Relaxed crystal structures

K4Ni3Mn5O18 (P1), relaxed in r2SCAN+U:
{"group": "P1", "cell": {"a": 8.479, "b": 8.486, "c": 7.232, "alpha": 68.06, "beta": 117.36, "gamma": 120.04}, "sites": [["K", "1a", 0.204, 0.949, 0.46], ["K", "1a", 0.7011, 0.9746, 0.4706], ["K", "1a", 0.1171, 0.3967, 0.4247], ["K", "1a", 0.79, 0.5266, 0.5051], ["Ni", "1a", 0.2916, 0.1295, -0.0285], ["Ni", "1a", 0.6197, 0.7969, -0.0419], ["Ni", "1a", 0.6238, 0.4626, -0.0317], ["Mn", "1a", 0.6317, 0.1416, -0.0368], ["Mn", "1a", -0.0452, 0.1377, -0.037], ["Mn", "1a", 0.2822, 0.789, -0.0333], ["Mn", "1a", 0.2804, 0.4637, -0.038], ["Mn", "1a", 0.9549, 0.7843, -0.033], ["O", "1a", 0.2269, 0.2158, 0.1234], ["O", "1a", 0.2518, 0.559, 0.1252], ["O", "1a", 0.2289, 0.881, 0.1289], ["O", "1a", 0.5618, 0.2182, 0.1262], ["O", "1a", 0.5586, 0.5566, 0.1103], ["O", "1a", 0.5594, 0.8794, 0.1106], ["O", "1a", 0.8849, 0.1865, 0.1344], ["O", "1a", 0.8813, 0.5575, 0.1326], ["O", "1a", 0.8839, 0.8791, 0.113], ["O", "1a", 0.6817, 0.7052, 0.8088], ["O", "1a", 0.6641, 0.3703, 0.8105], ["O", "1a", 0.6823, 0.0454, 0.8011], ["O", "1a", 0.3502, 0.7132, 0.8015], ["O", "1a", 0.3554, 0.3698, 0.8194], ["O", "1a", 0.3533, 0.0482, 0.8199], ["O", "1a", 0.0285, 0.7393, 0.7956], ["O", "1a", 0.0271, 0.3659, 0.7923], ["O", "1a", 0.0267, 0.0457, 0.8158]]}

K6Ni5Mn6O23 (P1), relaxed in r2SCAN+U:
{"group": "P1", "cell": {"a": 7.589, "b": 10.414, "c": 7.844, "alpha": 124.22, "beta": 88.05, "gamma": 93.51}, "sites": [["K", "1a", 0.118, 0.456, 0.5], ["K", "1a", 0.6859, 0.3776, 0.4825], ["K", "1a", 0.571, 0.6928, 0.4662], ["K", "1a", 1.0196, 0.8097, 0.5138], ["K", "1a", 0.2532, 0.0937, 0.4819], ["K", "1a", 0.6958, 0.0242, 0.4653], ["Ni", "1a", -0.0348, 0.101, 0.1887], ["Ni", "1a", 0.3267, 0.0991, -0.0422], ["Ni", "1a", 0.5938, 0.9121, -0.0494], ["Ni", "1a", 0.7805, 0.469, -0.0182], ["Ni", "1a", 0.1421, 0.5635, -0.0129], ["Mn", "1a", 0.6923, 0.1828, -0.041], ["Mn", "1a", 0.0559, 0.283, -0.0292], ["Mn", "1a", 0.4182, 0.3853, -0.0088], ["Mn", "1a", 0.51, 0.6555, -0.0105], ["Mn", "1a", 0.8714, 0.736, -0.0362], ["Mn", "1a", 0.2321, 0.8215, -0.0433], ["O", "1a", -0.0426, 0.203, 0.4518], ["O", "1a", 0.8959, 0.2408, 0.1271], ["O", "1a", 0.2637, 0.3345, 0.1375], ["O", "1a", 0.6313, 0.4049, 0.1297], ["O", "1a", -0.0102, 0.5034, 0.1287], ["O", "1a", 0.3753, 0.6035, 0.1499], ["O", "1a", 0.7177, 0.7063, 0.1435], ["O", "1a", 0.0786, 0.7809, 0.1276], ["O", "1a", 0.4493, 0.866, 0.119], ["O", "1a", 0.7954, 0.9414, 0.098], ["O", "1a", 0.1922, 0.0333, 0.1044], ["O", "1a", 0.5382, 0.1205, 0.1043], ["O", "1a", 0.0332, 0.7541, 0.7931], ["O", "1a", 0.1333, 0.0865, 0.8104], ["O", "1a", 0.717, 0.9688, 0.7902], ["O", "1a", 0.6545, 0.6988, 0.8125], ["O", "1a", 0.2999, 0.6119, 0.8354], ["O", "1a", 0.9119, 0.5261, 0.8275], ["O", "1a", 0.5675, 0.4415, 0.8392], ["O", "1a", 0.2103, 0.356, 0.84], ["O", "1a", 0.8464, 0.236, 0.8161], ["O", "1a", 0.4784, 0.1704, 0.8205], ["O", "1a", 0.3855, 0.862, 0.7974]]}

Rb6Ni5Mn6O23 (P1), relaxed in r2SCAN+U:
{"group": "P1", "cell": {"a": 7.557, "b": 10.501, "c": 8.069, "alpha": 122.95, "beta": 90.02, "gamma": 93.25}, "sites": [["Rb", "1a", 0.16, 0.458, 0.5], ["Rb", "1a", 0.7119, 0.3831, 0.4899], ["Rb", "1a", 0.6659, 0.7135, 0.4892], ["Rb", "1a", 0.1802, 0.795, 0.4896], ["Rb", "1a", 0.2896, 0.1151, 0.4859], ["Rb", "1a", 0.7489, 0.0333, 0.4737], ["Ni", "1a", 1.0097, 0.0266, 0.9704], ["Ni", "1a", 0.3744, 0.1168, 0.9764], ["Ni", "1a", 0.6438, 0.9308, 0.9714], ["Ni", "1a", 0.8266, 0.4894, 0.9958], ["Ni", "1a", 0.1891, 0.5789, 0.9956], ["Mn", "1a", 0.7419, 0.2086, 0.9793], ["Mn", "1a", 0.0994, 0.3074, 0.991], ["Mn", "1a", 0.4656, 0.4015, 0.0046], ["Mn", "1a", 0.554, 0.6756, 0.0089], ["Mn", "1a", 0.9163, 0.7548, 0.9812], ["Mn", "1a", 0.2814, 0.8406, 0.9751], ["O", "1a", 0.9855, 0.2255, 0.4804], ["O", "1a", 0.9504, 0.2551, 0.1345], ["O", "1a", 0.3142, 0.347, 0.1428], ["O", "1a", 0.6822, 0.421, 0.1393], ["O", "1a", 0.0414, 0.5186, 0.1346], ["O", "1a", 0.4257, 0.6145, 0.1603], ["O", "1a", 0.77, 0.7227, 0.1519], ["O", "1a", 0.1289, 0.7912, 0.1308], ["O", "1a", 0.4826, 0.8765, 0.1424], ["O", "1a", 0.8645, 0.9642, 0.1047], ["O", "1a", 0.2261, 0.0453, 0.1063], ["O", "1a", 0.5887, 0.1383, 0.1113], ["O", "1a", 0.0684, 0.7881, 0.8166], ["O", "1a", 0.1603, 0.0974, 0.8408], ["O", "1a", 0.8021, 0.0051, 0.8217], ["O", "1a", 0.6939, 0.7216, 0.8435], ["O", "1a", 0.3419, 0.6321, 0.8547], ["O", "1a", 0.9543, 0.5488, 0.8452], ["O", "1a", 0.6101, 0.4636, 0.8627], ["O", "1a", 0.2533, 0.373, 0.8571], ["O", "1a", 0.8896, 0.2674, 0.8419], ["O", "1a", 0.5201, 0.1891, 0.8425], ["O", "1a", 0.429, 0.8814, 0.8199]]}

Na6Ni5Mn6O21(O2) (P1), relaxed in r2SCAN+U:
{"group": "P1", "cell": {"a": 7.546, "b": 10.449, "c": 8.042, "alpha": 134.59, "beta": 86.15, "gamma": 93.86}, "sites": [["Na", "1a", 0.125, 0.44, 0.5], ["Na", "1a", 0.6965, 0.4238, 0.5212], ["Na", "1a", 0.6002, 0.7988, 0.5129], ["Na", "1a", 0.1666, 0.7766, 0.5201], ["Na", "1a", 0.0666, 0.1227, 0.5332], ["Na", "1a", 0.5994, 0.1177, 0.5206], ["Ni", "1a", 0.9697, 0.0678, 0.9953], ["Ni", "1a", 0.3294, 0.1643, 1.0103], ["Ni", "1a", 0.5905, 0.9772, 1.0008], ["Ni", "1a", 0.781, 0.5285, 1.0142], ["Ni", "1a", 0.145, 0.6191, 1.0164], ["Mn", "1a", 0.6942, 0.2554, 1.017], ["Mn", "1a", 0.0521, 0.3575, 1.0308], ["Mn", "1a", 0.418, 0.4489, 0.033], ["Mn", "1a", 0.5084, 0.7158, 0.0238], ["Mn", "1a", 0.8729, 0.7847, 0.9973], ["Mn", "1a", 0.2382, 0.8793, 0.9932], ["O", "1a", 0.844, 0.1787, 0.4081], ["O", "1a", 0.8963, 0.3364, 0.2041], ["O", "1a", 0.2551, 0.4374, 0.213], ["O", "1a", 0.6295, 0.5025, 0.1885], ["O", "1a", -0.0121, 0.5944, 0.1866], ["O", "1a", 0.3719, 0.6918, 0.2114], ["O", "1a", 0.7116, 0.7963, 0.2015], ["O", "1a", 0.079, 0.8531, 0.1711], ["O", "1a", 0.4321, 0.9465, 0.1858], ["O", "1a", 0.8217, 1.0381, 0.1684], ["O", "1a", 0.1767, 0.1207, 0.1654], ["O", "1a", 0.5323, 0.2342, 0.1852], ["O", "1a", 0.0321, 0.7963, 0.8132], ["O", "1a", 0.1252, 0.1151, 0.8435], ["O", "1a", 0.7593, 0.0191, 0.8368], ["O", "1a", 0.6638, 0.7248, 0.8369], ["O", "1a", 0.3018, 0.6403, 0.8423], ["O", "1a", 0.9199, 0.5486, 0.8301], ["O", "1a", 0.5697, 0.4676, 0.8504], ["O", "1a", 0.2112, 0.3837, 0.8573], ["O", "1a", 0.8532, 0.2752, 0.8417], ["O", "1a", 0.4829, 0.2022, 0.851], ["O", "1a", 0.3784, 0.8924, 0.8065]]}

K6Ni5Mn6O23 (P-1), relaxed in r2SCAN+U:
{"group": "P-1", "cell": {"a": 15.12, "b": 10.566, "c": 6.557, "alpha": 85.69, "beta": 104.74, "gamma": 93.35}, "sites": [["K", "2i", 0.1081, 0.2201, 0.5103], ["K", "2i", 0.8102, 0.1534, 0.4832], ["K", "2i", 0.8768, 0.461, 0.5033], ["K", "2i", 0.6026, 0.2456, 0.501], ["K", "2i", 0.4019, 0.1335, 0.5154], ["K", "2i", 0.3576, 0.4498, 0.5009], ["Ni", "1a", 0, 0, 0], ["Ni", "1d", 0.5, 0, 0], ["Ni", "2i", 0.1828, 0.094, 0.0131], ["Ni", "2i", 0.6835, 0.0894, -0.0099], ["Ni", "2i", 0.4103, 0.456, 0.0031], ["Ni", "2i", 0.9081, 0.4531, 0.0042], ["Mn", "2i", 0.363, 0.1819, -0.0016], ["Mn", "2i", 0.8662, 0.1805, -0.0031], ["Mn", "2i", 0.0452, 0.2755, -0.0022], ["Mn", "2i", 0.5454, 0.2706, -0.0095], ["Mn", "2i", 0.2278, 0.3647, -0.0016], ["Mn", "2i", 0.7263, 0.3618, -0.0041], ["O", "2i", 0.0341, 0.9754, 0.4942], ["O", "2i", 0.4858, 0.1577, 0.1619], ["O", "2i", 0.9859, 0.1615, 0.16], ["O", "2i", 0.1698, 0.2467, 0.1589], ["O", "2i", 0.6675, 0.2478, 0.1599], ["O", "2i", 0.3524, 0.3304, 0.1536], ["O", "2i", 0.8458, 0.3213, 0.1572], ["O", "2i", 0.0345, 0.4146, 0.1535], ["O", "2i", 0.5329, 0.4176, 0.147], ["O", "2i", 0.2186, 0.5086, 0.1598], ["O", "2i", 0.7134, 0.5052, 0.1526], ["O", "2i", 0.3948, 0.6102, 0.1726], ["O", "2i", 0.8925, 0.6114, 0.1692], ["O", "2i", 0.0757, 0.7005, 0.167], ["O", "2i", 0.5756, 0.7037, 0.1701], ["O", "2i", 0.2576, 0.7798, 0.1612], ["O", "2i", 0.7546, 0.7699, 0.1576], ["O", "2i", 0.4374, 0.8664, 0.1603], ["O", "2i", 0.9371, 0.8744, 0.1374], ["O", "2i", 0.118, 0.9545, 0.1585], ["O", "2i", 0.6327, 0.9617, 0.1479], ["O", "2i", 0.3028, 0.0697, 0.1663], ["O", "2i", 0.8047, 0.0544, 0.1393]]}

K6Ni5Mn6O23 (P1), relaxed in r2SCAN+U:
{"group": "P1", "cell": {"a": 7.58, "b": 10.484, "c": 7.762, "alpha": 124.39, "beta": 89.39, "gamma": 92.9}, "sites": [["K", "1a", 0.125, 0.465, 0.5], ["K", "1a", 0.6816, 0.3819, 0.4956], ["K", "1a", 0.5666, 0.6888, 0.4776], ["K", "1a", 0.0365, 0.8022, 0.5195], ["K", "1a", 0.289, 0.0907, 0.4992], ["K", "1a", 0.712, 0.0098, 0.4772], ["Mn", "1a", 0.9795, 0.1003, 0.2102], ["Ni", "1a", 0.3386, 0.0955, 0.959], ["Ni", "1a", 0.6069, 0.9124, 0.959], ["Ni", "1a", 0.7951, 0.4664, 1.0053], ["Ni", "1a", 0.1604, 0.5647, 1.0047], ["Ni", "1a", 0.4352, 0.3793, 0.9958], ["Mn", "1a", 0.6979, 0.1744, 0.9585], ["Mn", "1a", 0.0735, 0.2809, 0.9786], ["Mn", "1a", 0.5245, 0.6576, 1], ["Mn", "1a", 0.8904, 0.7294, 0.9801], ["Mn", "1a", 0.2465, 0.8156, 0.9589], ["O", "1a", 0.9788, 0.2027, 0.4616], ["O", "1a", 0.9183, 0.2227, 0.1388], ["O", "1a", 0.2876, 0.3138, 0.1322], ["O", "1a", 0.6473, 0.3984, 0.1416], ["O", "1a", 1, 0.4907, 0.1587], ["O", "1a", 0.3729, 0.6185, 0.1606], ["O", "1a", 0.7343, 0.7076, 0.164], ["O", "1a", 0.1023, 0.7752, 0.1406], ["O", "1a", 0.4647, 0.8688, 0.127], ["O", "1a", 0.8323, 0.9471, 0.1271], ["O", "1a", 0.1865, 0.0357, 0.1318], ["O", "1a", 0.5478, 0.1235, 0.1132], ["O", "1a", 0.0386, 0.7474, 0.8033], ["O", "1a", 0.1471, 0.0829, 0.8076], ["O", "1a", 0.7327, 0.9636, 0.7968], ["O", "1a", 0.6767, 0.6945, 0.8264], ["O", "1a", 0.325, 0.6168, 0.8265], ["O", "1a", 0.9387, 0.5232, 0.8545], ["O", "1a", 0.5818, 0.4455, 0.8589], ["O", "1a", 0.2192, 0.3585, 0.8548], ["O", "1a", 0.8605, 0.234, 0.8275], ["O", "1a", 0.505, 0.1536, 0.8063], ["O", "1a", 0.3697, 0.8718, 0.8031]]}

K6Ni5Mn6O23 (P1), relaxed in r2SCAN+U:
{"group": "P1", "cell": {"a": 7.595, "b": 10.518, "c": 7.985, "alpha": 127.08, "beta": 89.8, "gamma": 93.75}, "sites": [["K", "1a", 0.135, 0.445, 0.505], ["K", "1a", 0.6927, 0.4486, 0.5264], ["K", "1a", 0.604, 0.7768, 0.5325], ["K", "1a", 0.1328, 0.8344, 0.5249], ["K", "1a", 0.2033, 0.1434, 0.5151], ["K", "1a", 0.6544, 0.0819, 0.5254], ["Ni", "1a", 0.9685, 0.0984, 1.0036], ["Ni", "1a", 0.3282, 0.1907, 0.0116], ["Ni", "1a", 0.5905, 1.0111, 0.0155], ["Ni", "1a", 0.7799, 0.5547, 0.0186], ["Ni", "1a", 0.1462, 0.6467, 0.0215], ["Mn", "1a", 0.6921, 0.2802, 0.0153], ["Mn", "1a", 0.0524, 0.3762, 0.0186], ["Mn", "1a", 0.418, 0.4735, 0.0338], ["Mn", "1a", 0.5107, 0.7445, 0.0337], ["Mn", "1a", 0.8744, 0.8176, 1.0126], ["Mn", "1a", 0.2368, 0.9112, 1.0045], ["O", "1a", 0.8829, 0.1724, 0.3843], ["O", "1a", 0.9051, 0.3382, 0.1781], ["O", "1a", 0.2653, 0.4356, 0.1867], ["O", "1a", 0.6368, 0.5039, 0.1739], ["O", "1a", 0.9952, 0.5942, 0.1641], ["O", "1a", 0.3805, 0.6951, 0.1953], ["O", "1a", 0.7254, 0.7989, 0.1904], ["O", "1a", 0.0875, 0.8636, 0.1692], ["O", "1a", 0.4409, 0.9553, 0.18], ["O", "1a", 0.8349, 0.058, 0.1742], ["O", "1a", 0.191, 0.13, 0.1563], ["O", "1a", 0.5381, 0.2397, 0.1682], ["O", "1a", 0.0174, 0.8556, 0.8505], ["O", "1a", 0.1156, 0.1598, 0.8606], ["O", "1a", 0.7447, 0.0669, 0.8547], ["O", "1a", 0.658, 0.7804, 0.8688], ["O", "1a", 0.2943, 0.6924, 0.8705], ["O", "1a", 0.9109, 0.6028, 0.8592], ["O", "1a", 0.5622, 0.5214, 0.8781], ["O", "1a", 0.2051, 0.4303, 0.8711], ["O", "1a", 0.8414, 0.3224, 0.8579], ["O", "1a", 0.47, 0.25, 0.8667], ["O", "1a", 0.3692, 0.9416, 0.8367]]}
